Relaxed structures from a DFT study of these cases:
- an In vacancy near the interface of amorphous HfO2 on amorphous In3GaZn2O8
- an In vacancy with added H near the interface of amorphous HfO2 on amorphous In3GaZn2O8

They can include metastable forms and reference structures, such as a clean host or a free molecule. Learned potentials proposed many of the starting structures, and made any amorphous part.

A periodic cell (Ga10HHf40In29O160Zn20, net moment 2 μB), relaxed in r2SCAN:
260
Lattice="11 0 0 0 11 0 0 0 26.6804" pbc="T T T"
O 4.328 5.715 0.328
In 1.716 9.237 0.261
O 5.058 10.987 0.496
Ga 0.823 4.072 0.74
O 3.463 8.239 0.722
O 10.495 5.382 0.91
In 9.607 1.825 0.952
Zn 5.056 1.86 1.05
O 0.4 7.765 1.121
O 6.978 5.285 1.43
Zn 6.895 7.378 1.408
O 7.406 9.634 1.465
O 8.843 7.325 1.566
In 9.595 9.376 1.802
O 0.544 2.603 1.897
In 4.851 9.488 1.948
O 0.682 10.196 1.892
In 1.847 0.946 1.99
O 1.922 5.021 2.005
In 3.649 6.481 2.114
Zn 7.214 0.407 2.249
In 8.862 5.261 2.333
O 3.542 2.158 2.357
Ga 0.719 6.44 2.404
O 9.217 0.394 2.485
O 6.37 2.243 2.529
Zn 5.901 4.097 2.458
O 5.386 7.59 2.749
O 9.093 3.19 2.758
O 3.124 10.408 2.918
Zn 3.001 3.762 3.296
O 2.104 7.319 3.298
O 4.569 4.994 3.475
O 5.794 10.684 3.519
Zn 4.285 0.884 3.744
O 10.508 5.88 3.674
In 1.53 9.241 3.689
O 10.256 9.071 3.897
Zn 7.713 2.406 3.975
In 10.94 3.409 3.956
O 0.67 1.288 4.22
O 7.888 5.623 4.233
In 9.955 0.115 4.531
In 5.792 6.565 4.639
In 9.262 7.363 4.719
O 1.839 3.801 4.838
O 7.296 8.078 4.928
O 8.016 0.684 4.976
In 6.649 9.941 5.303
O 3.538 1.436 5.386
O 3.864 6.898 5.638
O 7.032 3.089 5.694
O 9.773 3.671 5.657
O 1.855 9.265 5.737
Ga 8.079 4.644 5.844
In 1.563 1.422 6.145
In 2.612 5.253 6.133
O 6.313 5.481 6.347
O 4.736 9.745 6.317
Ga 3.373 8.463 6.445
O 10.737 0.113 6.541
O 9.932 7.998 6.599
Ga 4.263 0.484 6.777
Zn 5.468 3.629 6.91
In 7.619 1.449 6.981
Zn 0.362 9.245 6.976
O 7.405 10.376 7.22
O 0.939 5.594 7.292
O 5.544 1.606 7.437
O 3.766 4.261 7.51
O 8.803 5.375 7.462
In 10.549 4.025 7.671
O 2.735 0.442 7.793
O 0.862 2.348 7.942
Ga 9.249 7.08 7.987
O 9.056 2.375 8.119
Zn 6.513 6.069 8.123
O 2.887 8.118 8.215
In 10.376 0.675 8.544
Zn 1.566 6.668 8.766
O 7.623 7.571 8.802
O 6.276 4.19 8.881
O 0.542 9.721 8.94
In 7.001 9.68 9.081
In 2.722 9.942 9.282
Zn 5.363 1.349 9.416
Zn 2.139 2.045 9.385
O 10.577 7.116 9.379
H 4.481 7.22 9.44
In 4.202 4.589 9.577
O 5.207 6.588 9.6
O 7.226 1.269 9.73
O 9.013 10.149 9.672
O 4.882 10.371 9.697
In 7.985 3.429 9.774
O 10.022 4.313 9.812
O 3.982 2.52 9.907
O 2.52 5.748 10.138
Ga 10.295 8.892 10.177
O 10.46 1.224 10.524
O 2.391 0.43 10.729
Ga 9.761 5.949 10.811
In 6.864 7.101 11.037
In 8.511 0.669 11.242
O 1.668 3.012 11.192
O 7.95 5.327 11.178
O 2.687 8.583 11.202
O 6.686 9.17 11.155
O 9.091 7.723 11.293
Ga 5.229 10.207 11.61
In 10.646 3.068 11.65
Zn 0.798 0.349 11.783
O 8.539 2.764 11.78
O -0.001 9.498 11.891
In 3.57 1.996 11.957
O 4.037 4.168 12.049
In 2.052 4.949 11.995
O 3.6 9.026 12.069
O 10.878 5.339 12.177
O 5.469 0.961 12.253
O 5.449 6.805 12.575
Zn 8.062 4.283 12.928
In 1.275 8.305 13.026
O 8.161 10.739 13.031
O 10.841 1.412 13.123
In 9.085 8.811 13.087
Ga 5.012 5.167 13.214
O 2.158 6.474 13.507
O 2.636 0.985 13.564
O 5.231 9.892 13.652
O 6.381 4.079 13.758
O 1.178 3.871 13.886
O 10.581 7.558 13.984
Zn 5.831 8.037 14.02
O 7.702 7.795 14.149
Hf 6.372 0.464 14.26
O 9.27 4.614 14.393
Hf 0.085 5.603 14.401
Zn 3.408 10.387 14.408
Zn 9.777 0.681 14.673
Hf 1.177 2.019 14.672
O 2.266 8.776 14.788
O 4.332 5.325 14.971
O 5.194 1.946 15.081
O 8.077 0.418 15.414
Hf 3.119 6.939 15.441
O 0.469 10.89 15.364
O 10.419 2.398 15.648
Zn 8.354 6.754 15.567
Hf 5.83 3.922 15.743
O 4.859 8.004 15.694
O 1.527 5.788 15.978
O 2.445 2.399 16.213
O 5.822 10.773 16.168
O 7.492 2.806 16.345
O 6.98 5.462 16.345
O 10.037 5.96 16.268
O 3.09 10.757 16.329
Hf 9.264 3.876 16.407
Hf 1.347 9.737 16.698
Hf 4.333 1.245 16.851
O 7.634 7.941 17.069
Hf 5.806 8.942 17.214
Hf 7.79 0.932 17.338
O 4.672 3.417 17.319
O 2.494 7.814 17.338
O 10.795 8.295 17.396
O 0.099 4.084 17.613
Hf 0.626 6.421 17.718
O 9.485 10.689 17.666
Hf 1.983 3.323 17.908
O 8.614 4.645 18.199
O 5.935 1.29 18.31
O 9.216 2.073 18.273
Hf 7.085 6.026 18.329
Hf 9.03 8.819 18.346
O 5.293 7.39 18.423
O 4.489 9.901 18.536
O 7.221 10.048 18.521
O 1.28 10.673 18.493
O 3.348 1.905 18.673
O 2.168 5.158 18.762
O 0.879 2.13 19.134
Hf 10.47 0.561 19.252
O 5.967 4.833 19.325
Hf 5.228 3.021 19.435
Hf 10.023 3.672 19.445
Hf 3.587 8.145 19.371
O 10.659 5.858 19.522
O 8.342 7.188 19.492
O 1.46 7.705 19.752
O 9.994 9.49 20.012
Hf 5.892 10.711 20.045
Hf 2.491 0.677 20.087
O 6.809 2.446 20.501
O 4.503 1.041 20.723
O 9.805 1.935 20.722
O 8.683 4.505 20.725
Hf 1.51 5.766 20.668
O 3.61 6.589 20.669
O 2.709 9.701 20.73
O 5.088 9.047 20.922
O 0.631 0.179 21.017
O 4.273 3.696 21.132
O 0.457 3.987 21.055
Hf 9.277 6.343 21.155
Hf 0.693 9.07 21.202
O 7.333 10.672 21.386
O 2.285 1.929 21.713
O 0.085 6.973 21.898
Hf 7.477 3.477 22
Hf 0.302 2.136 22.093
O 8.015 7.615 22.093
Hf 4.389 5.493 22.217
O 6.4 5.198 22.383
Hf 4.136 2.148 22.646
O 2.25 5.628 22.55
Hf 3.899 9.126 22.59
Hf 8.198 9.53 22.665
O 1.954 8.555 22.822
O 10.212 9.397 22.801
O 4.173 0.028 23.108
O 8.841 5.361 23.083
O 6.175 2.353 23.249
O 8.886 2.605 23.279
O 4.798 7.359 23.277
O 4.024 4.048 23.617
O 0.594 0.665 23.73
O 0.43 3.244 23.816
Hf 7.243 6.586 23.806
Hf 1.336 6.863 23.837
O 7.261 8.648 24.261
O 8.603 10.919 24.257
Hf 9.717 4.194 24.542
O 3.205 1.837 24.556
Hf 7.505 1.701 24.683
Hf 10.494 10.242 24.699
O 6.119 0.181 24.909
O 10.916 5.899 24.906
O 3.735 9.186 24.854
O 5.743 5.778 24.998
O 2.789 6.291 25.056
O 0.573 8.493 25.239
Hf 4.11 0.11 25.252
Hf 1.163 1.884 25.275
O 8.037 3.504 25.493
O 8.386 6.264 25.493
Hf 3.855 4.292 25.591
Hf 4.471 7.365 25.593
Hf 7.265 9.883 26.071
O 10.825 0.561 26.204
O 10.587 3.115 26.19
O 9.275 9.141 26.212
O 5.301 3.12 26.317
O 2.16 3.502 26.282
Zn 6.752 4.679 26.304
Hf 10.016 7.107 26.353
O 2.368 0.297 26.493
O 6.031 8.274 26.546
O 7.903 0.956 26.648

A periodic cell (Ga10HHf40In29O160Zn20, net moment 2 μB), relaxed in r2SCAN:
260
Lattice="11 0 0 0 11 0 0 0 26.6804" pbc="T T T"
O 4.312 5.723 0.322
In 1.705 9.243 0.264
O 5.042 10.987 0.505
Ga 0.813 4.069 0.741
O 3.453 8.242 0.719
In 9.598 1.821 0.946
O 10.485 5.38 0.911
Zn 5.012 1.85 1.08
O 0.386 7.764 1.119
O 6.97 5.281 1.418
Zn 6.878 7.373 1.408
O 7.389 9.633 1.466
O 8.828 7.319 1.578
In 9.584 9.371 1.792
O 0.524 2.603 1.893
O 0.667 10.197 1.894
In 1.829 0.95 2.005
O 1.903 5.009 2.027
In 4.834 9.484 1.954
In 3.63 6.478 2.11
Zn 7.189 0.393 2.264
In 8.844 5.245 2.331
O 3.524 2.15 2.425
Zn 5.882 4.078 2.414
Ga 0.7 6.437 2.404
O 9.198 0.39 2.473
O 6.369 2.23 2.523
O 9.082 3.182 2.783
O 5.367 7.581 2.751
O 3.103 10.399 2.928
Zn 2.983 3.776 3.347
O 2.088 7.321 3.288
O 4.567 4.978 3.452
O 5.766 10.671 3.543
O 10.485 5.871 3.672
In 1.511 9.234 3.696
Zn 4.24 0.846 3.804
O 10.236 9.067 3.892
Zn 7.687 2.386 3.981
In 10.934 3.427 3.967
O 0.658 1.3 4.2
O 7.855 5.595 4.242
In 9.937 0.12 4.503
In 5.76 6.516 4.636
In 9.212 7.359 4.686
O 1.829 3.804 4.907
O 7.992 0.652 4.972
O 7.241 8.041 4.951
In 6.607 9.912 5.332
O 3.502 1.353 5.472
O 3.834 6.824 5.641
O 7.039 3.044 5.725
O 9.778 3.703 5.682
O 1.852 9.242 5.751
Ga 8.049 4.622 5.854
In 1.526 1.418 6.137
In 2.621 5.205 6.275
O 6.241 5.41 6.361
Ga 3.358 8.397 6.445
O 4.696 9.708 6.357
O 10.723 0.134 6.509
O 9.88 7.984 6.562
Ga 4.204 0.419 6.892
Zn 5.461 3.542 6.924
Zn 0.303 9.233 6.915
In 7.629 1.386 6.991
O 7.425 10.317 7.23
O 5.546 1.529 7.466
O 8.739 5.377 7.465
O 0.988 5.64 7.46
O 3.733 4.065 7.592
In 10.527 4.067 7.683
O 0.851 2.393 7.899
O 2.72 0.456 7.992
Ga 9.156 7.113 7.962
O 9.054 2.326 8.142
Zn 6.502 6.019 8.131
O 2.952 7.979 8.209
In 10.4 0.634 8.553
O 7.548 7.567 8.81
O 0.555 9.774 8.825
O 6.295 4.101 8.88
Zn 1.508 6.713 9.044
In 7.074 9.713 9.145
Zn 2.257 2.298 9.188
O 10.45 7.051 9.299
In 2.674 9.732 9.316
Zn 5.381 1.212 9.446
H 4.504 7.142 9.374
In 4.299 4.497 9.639
O 5.196 6.5 9.627
O 7.252 1.064 9.729
O 9.131 10.054 9.722
O 4.815 10.277 9.728
In 8.001 3.37 9.775
O 10.032 4.269 9.799
O 4.018 2.388 9.98
O 2.431 5.373 10.052
Ga 10.544 8.822 10.232
O 10.571 1.183 10.535
O 1.463 8.04 10.604
Ga 9.769 5.93 10.797
In 6.932 7.118 11.042
O 1.741 2.81 11.185
O 7.961 5.296 11.152
O 6.67 9.172 11.182
O 2.548 10.854 11.184
In 8.604 0.574 11.252
O 9.164 7.686 11.326
In 10.671 3.06 11.589
O 8.545 2.7 11.733
Ga 5.162 10.158 11.656
Zn 0.796 0.396 11.938
O 4.116 4.186 12.009
In 2.076 4.857 12.028
O 10.937 9.63 12.018
O 3.207 9.83 12.047
In 3.694 2.048 12.063
O 10.902 5.244 12.133
O 5.502 0.936 12.275
O 5.488 6.842 12.566
In 1.483 8.276 12.736
Zn 8.102 4.238 12.906
In 9.225 8.803 13.11
O 8.199 10.726 13.066
O 10.813 1.522 13.158
Ga 5.057 5.209 13.21
O 2.293 6.447 13.432
O 2.652 1.103 13.595
O 5.258 9.836 13.644
O 6.41 4.085 13.73
O 1.255 3.893 13.876
O 10.771 7.536 13.862
Zn 5.924 8.027 14.042
O 7.798 7.812 14.145
Hf 6.401 0.418 14.247
Zn 3.372 10.386 14.292
O 9.295 4.635 14.369
Hf 0.12 5.635 14.371
Zn 9.78 0.707 14.68
Hf 1.193 2.059 14.706
O 2.291 8.752 14.689
O 4.366 5.318 14.953
O 5.231 1.937 15.064
O 0.493 10.938 15.341
O 8.09 0.431 15.427
Hf 3.14 6.964 15.384
Zn 8.375 6.753 15.57
O 10.424 2.429 15.665
Hf 5.853 3.916 15.722
O 4.906 7.975 15.69
O 1.554 5.82 15.947
O 2.469 2.426 16.227
O 10.069 5.984 16.238
O 5.836 10.762 16.16
O 7.518 2.821 16.343
O 7.01 5.459 16.332
O 3.111 10.765 16.258
Hf 9.275 3.914 16.393
Hf 1.385 9.746 16.647
Hf 4.351 1.24 16.828
O 7.645 7.943 17.062
Hf 5.817 8.945 17.207
Hf 7.806 0.95 17.34
O 4.709 3.415 17.305
O 2.507 7.844 17.306
O 10.808 8.312 17.37
O 0.124 4.104 17.602
Hf 0.658 6.448 17.695
O 9.494 10.699 17.659
Hf 2.006 3.341 17.92
O 8.637 4.666 18.192
O 5.948 1.289 18.3
O 9.237 2.083 18.274
Hf 7.094 6.035 18.319
Hf 9.047 8.826 18.331
O 5.305 7.396 18.427
O 4.49 9.913 18.522
O 7.233 10.047 18.517
O 1.304 10.681 18.453
O 3.372 1.912 18.663
O 2.193 5.183 18.751
O 0.9 2.136 19.126
Hf 10.493 0.566 19.233
O 5.985 4.834 19.317
Hf 5.245 3.021 19.423
Hf 10.042 3.681 19.433
Hf 3.596 8.154 19.357
O 10.676 5.871 19.508
O 8.35 7.195 19.483
O 1.47 7.715 19.731
O 10.012 9.494 19.997
Hf 5.907 10.713 20.036
Hf 2.511 0.675 20.067
O 6.825 2.446 20.492
O 4.517 1.042 20.717
O 9.829 1.938 20.713
O 8.699 4.505 20.719
Hf 1.518 5.779 20.656
O 3.614 6.603 20.67
O 2.72 9.702 20.721
O 5.098 9.054 20.913
O 0.65 0.179 20.998
O 0.478 3.994 21.039
O 4.286 3.698 21.123
Hf 9.284 6.348 21.14
Hf 0.704 9.075 21.19
O 7.341 10.676 21.384
O 2.3 1.928 21.698
O 0.091 6.979 21.886
Hf 7.484 3.482 21.992
Hf 0.321 2.139 22.079
O 8.019 7.612 22.086
Hf 4.389 5.492 22.21
O 6.401 5.199 22.377
O 2.251 5.631 22.543
Hf 4.142 2.148 22.64
Hf 3.906 9.127 22.581
Hf 8.204 9.526 22.656
O 1.96 8.556 22.814
O 10.218 9.4 22.789
O 4.174 0.029 23.106
O 8.841 5.361 23.077
O 6.18 2.353 23.242
O 8.887 2.604 23.271
O 4.806 7.361 23.274
O 4.026 4.047 23.613
O 0.599 0.665 23.722
O 0.43 3.245 23.808
Hf 7.239 6.586 23.798
Hf 1.334 6.865 23.827
O 8.606 10.913 24.247
O 7.264 8.648 24.255
Hf 9.714 4.192 24.533
O 3.205 1.84 24.554
Hf 7.512 1.693 24.67
Hf 10.497 10.242 24.689
O 3.734 9.188 24.849
O 6.115 0.181 24.912
O 10.913 5.901 24.9
O 5.738 5.775 24.995
O 2.785 6.292 25.045
O 0.57 8.494 25.235
Hf 4.106 0.111 25.252
Hf 1.161 1.885 25.271
O 8.03 3.498 25.482
O 8.381 6.26 25.489
Hf 3.846 4.295 25.587
Hf 4.466 7.367 25.588
Hf 7.262 9.88 26.067
O 10.823 0.559 26.196
O 10.579 3.114 26.183
O 9.271 9.137 26.211
O 2.151 3.507 26.282
Zn 6.748 4.673 26.291
Hf 10.01 7.102 26.348
O 5.274 3.131 26.362
O 2.363 0.304 26.497
O 6.028 8.271 26.539
O 7.907 0.948 26.632

A periodic cell (Ga10HHf40In29O160Zn20, charge -2), relaxed in r2SCAN:
260
Lattice="11 0 0 0 11 0 0 0 26.6804" pbc="T T T"
O 4.342 5.738 0.315
In 1.718 9.25 0.259
O 5.07 0 0.492
Ga 0.823 4.082 0.743
O 3.469 8.257 0.707
O 10.49 5.39 0.901
In 9.605 1.832 0.959
Zn 5.09 1.859 1.097
O 0.393 7.781 1.115
O 7.002 5.28 1.422
Zn 6.887 7.364 1.412
O 7.396 9.675 1.48
O 8.833 7.337 1.551
In 9.589 9.385 1.79
O 0.578 2.606 1.906
In 4.864 9.502 1.948
O 0.68 10.217 1.874
In 1.871 0.955 1.993
O 1.933 5.059 1.959
In 3.649 6.498 2.101
In 8.88 5.26 2.346
Zn 7.222 0.393 2.386
O 3.576 2.145 2.418
Ga 0.724 6.454 2.403
O 9.229 0.401 2.486
O 6.446 2.26 2.516
Zn 5.947 4.101 2.488
O 9.142 3.19 2.746
O 5.376 7.6 2.738
O 3.115 10.399 2.895
Zn 3.031 3.789 3.29
O 2.106 7.355 3.265
O 4.596 5.014 3.442
O 5.753 10.684 3.559
O 10.49 5.936 3.656
In 1.501 9.258 3.675
Zn 4.208 0.826 3.857
O 10.234 9.07 3.86
Zn 7.777 2.448 4.002
In 10.99 3.34 4.006
O 7.869 5.6 4.224
O 0.685 1.234 4.254
In 9.926 0.095 4.545
O 1.841 3.968 4.745
In 5.746 6.582 4.664
In 9.229 7.36 4.697
O 7.272 8.099 4.825
O 7.98 0.673 4.94
In 6.618 9.926 5.357
O 3.467 1.311 5.503
O 9.734 3.587 5.617
O 3.802 6.916 5.615
O 7.006 3.078 5.686
O 1.821 9.365 5.705
Ga 8.041 4.639 5.864
In 2.576 5.263 6.231
In 1.516 1.067 6.261
O 6.309 5.522 6.349
O 4.717 9.69 6.314
O 10.626 0.005 6.524
O 9.888 7.965 6.55
Ga 3.308 8.472 6.468
Ga 4.216 0.377 6.938
Zn 5.468 3.548 6.917
In 7.592 1.421 6.99
Zn 0.369 9.13 7.039
O 7.432 10.348 7.226
O 5.533 1.522 7.436
O 8.824 5.319 7.403
O 0.916 5.549 7.369
O 3.811 4.241 7.474
In 10.557 3.962 7.68
O 2.697 0.242 7.923
O 0.833 2.228 7.923
Ga 9.113 7.06 7.924
O 9.054 2.305 8.096
O 2.657 8.102 8.126
Zn 6.287 6.053 8.162
In 10.296 0.567 8.582
O 7.505 7.592 8.693
O 6.322 3.999 8.758
O 0.46 9.784 8.874
Zn 1.471 6.675 8.987
In 6.99 9.688 9.138
Zn 2.147 1.856 9.345
O 10.365 6.992 9.26
Zn 5.361 1.283 9.47
In 4.251 4.544 9.581
O 4.903 10.325 9.632
O 7.239 1.162 9.727
In 2.638 9.581 9.659
In 7.973 3.348 9.778
O 9.989 4.226 9.802
O 5.288 6.369 9.768
O 9.02 10.034 9.754
O 3.964 2.464 9.887
O 2.438 5.418 10.042
Ga 10.488 8.784 10.256
O 10.397 1.216 10.535
O 1.25 8.014 10.627
O 2.324 0.378 10.737
Ga 9.76 5.919 10.769
In 6.899 7.061 10.902
O 7.957 5.286 11.173
O 6.61 9.082 11.213
In 8.51 0.558 11.269
O 1.633 2.892 11.268
O 9.127 7.669 11.308
In 10.591 3.045 11.611
Ga 5.038 10.026 11.597
Zn 0.749 0.379 11.821
O 8.462 2.701 11.804
O 3.49 9.021 11.789
In 3.524 1.91 11.921
In 2.021 4.872 11.957
O 4.019 4.082 12.085
O 10.85 9.677 12.081
O 5.385 0.827 12.242
O 10.843 5.243 12.162
H 4.498 7.358 12.189
O 5.245 6.874 12.629
In 1.546 8.32 12.671
Zn 8.08 4.283 12.91
In 9.199 8.77 13.086
O 8.08 10.681 13.064
O 10.81 1.492 13.168
Ga 4.876 5.122 13.257
O 2.289 6.445 13.45
O 2.632 0.998 13.607
O 6.393 4.255 13.772
O 5.233 9.841 13.759
O 1.236 3.919 13.93
O 10.782 7.552 13.866
O 7.765 7.683 14.067
Zn 5.947 8.084 14.106
Hf 6.372 0.417 14.182
Zn 3.376 10.343 14.311
O 9.262 4.661 14.405
Hf 0.114 5.657 14.351
Hf 1.194 2.069 14.648
Zn 9.789 0.712 14.676
O 2.254 8.763 14.745
O 4.315 5.305 15.024
O 5.247 1.97 15.07
O 8.084 0.474 15.396
Hf 3.112 6.965 15.392
O 0.473 10.944 15.406
Zn 8.36 6.714 15.555
O 10.45 2.434 15.684
Hf 5.855 3.934 15.74
O 4.893 7.966 15.731
O 1.542 5.833 15.972
O 2.474 2.407 16.218
O 5.877 10.803 16.207
O 10.064 5.995 16.261
O 3.137 10.752 16.302
O 7.522 2.852 16.361
Hf 9.305 3.906 16.387
O 6.962 5.498 16.372
Hf 1.39 9.754 16.632
Hf 4.352 1.259 16.811
O 7.647 7.975 17.042
Hf 5.813 8.969 17.217
Hf 7.786 0.951 17.305
O 4.694 3.442 17.326
O 2.524 7.825 17.362
O 10.814 8.319 17.388
O 0.124 4.121 17.624
Hf 0.643 6.448 17.698
O 9.475 10.705 17.655
Hf 2.005 3.339 17.895
O 8.633 4.67 18.198
O 5.942 1.31 18.312
O 9.231 2.081 18.279
Hf 7.087 6.042 18.334
Hf 9.045 8.833 18.322
O 5.321 7.416 18.459
O 7.23 10.052 18.545
O 1.301 10.681 18.476
O 4.49 9.915 18.56
O 3.366 1.924 18.667
O 2.191 5.173 18.771
O 0.895 2.144 19.122
Hf 10.488 0.572 19.221
O 5.988 4.841 19.346
Hf 3.578 8.154 19.331
Hf 5.233 3.027 19.419
Hf 10.031 3.681 19.428
O 10.672 5.874 19.528
O 8.357 7.207 19.485
O 1.455 7.717 19.758
O 10.007 9.504 20.001
Hf 5.919 10.736 20.048
Hf 2.506 0.676 20.056
O 6.814 2.452 20.503
O 4.513 1.061 20.722
O 9.825 1.939 20.717
O 8.699 4.513 20.729
Hf 1.516 5.778 20.656
O 3.615 6.623 20.675
O 2.728 9.702 20.726
O 0.65 0.189 21.003
O 5.133 9.09 20.959
O 4.278 3.714 21.13
O 0.469 3.997 21.054
Hf 9.289 6.356 21.138
Hf 0.702 9.085 21.189
O 7.359 10.714 21.399
O 2.297 1.936 21.697
O 0.087 6.984 21.907
Hf 7.476 3.493 21.989
Hf 0.319 2.146 22.073
O 8.022 7.625 22.088
Hf 4.392 5.508 22.205
O 6.404 5.216 22.379
O 2.256 5.638 22.547
Hf 4.137 2.162 22.633
Hf 3.912 9.144 22.576
Hf 8.202 9.541 22.658
O 1.959 8.569 22.82
O 10.217 9.409 22.796
O 4.174 0.047 23.108
O 8.848 5.375 23.083
O 6.176 2.37 23.248
O 8.886 2.621 23.271
O 4.802 7.371 23.283
O 4.032 4.065 23.618
O 0.604 0.672 23.726
O 0.425 3.249 23.814
Hf 7.251 6.601 23.799
Hf 1.34 6.878 23.824
O 8.613 10.931 24.242
O 7.264 8.664 24.262
O 3.203 1.853 24.55
Hf 9.717 4.209 24.537
Hf 7.52 1.71 24.666
Hf 10.498 10.255 24.69
O 6.125 0.196 24.904
O 10.924 5.91 24.904
O 3.748 9.208 24.852
O 5.756 5.79 24.996
O 2.793 6.312 25.053
Hf 4.117 0.132 25.249
O 0.573 8.509 25.237
Hf 1.163 1.896 25.27
O 8.034 3.518 25.482
O 8.393 6.277 25.484
Hf 3.856 4.308 25.59
Hf 4.481 7.383 25.581
Hf 7.263 9.912 26.085
O 10.832 0.572 26.198
O 10.586 3.123 26.197
O 9.273 9.16 26.215
O 5.281 3.13 26.348
O 2.158 3.515 26.275
Zn 6.742 4.675 26.304
Hf 10.015 7.116 26.353
O 2.378 0.315 26.497
O 7.929 0.969 26.615
O 6.039 8.288 26.556
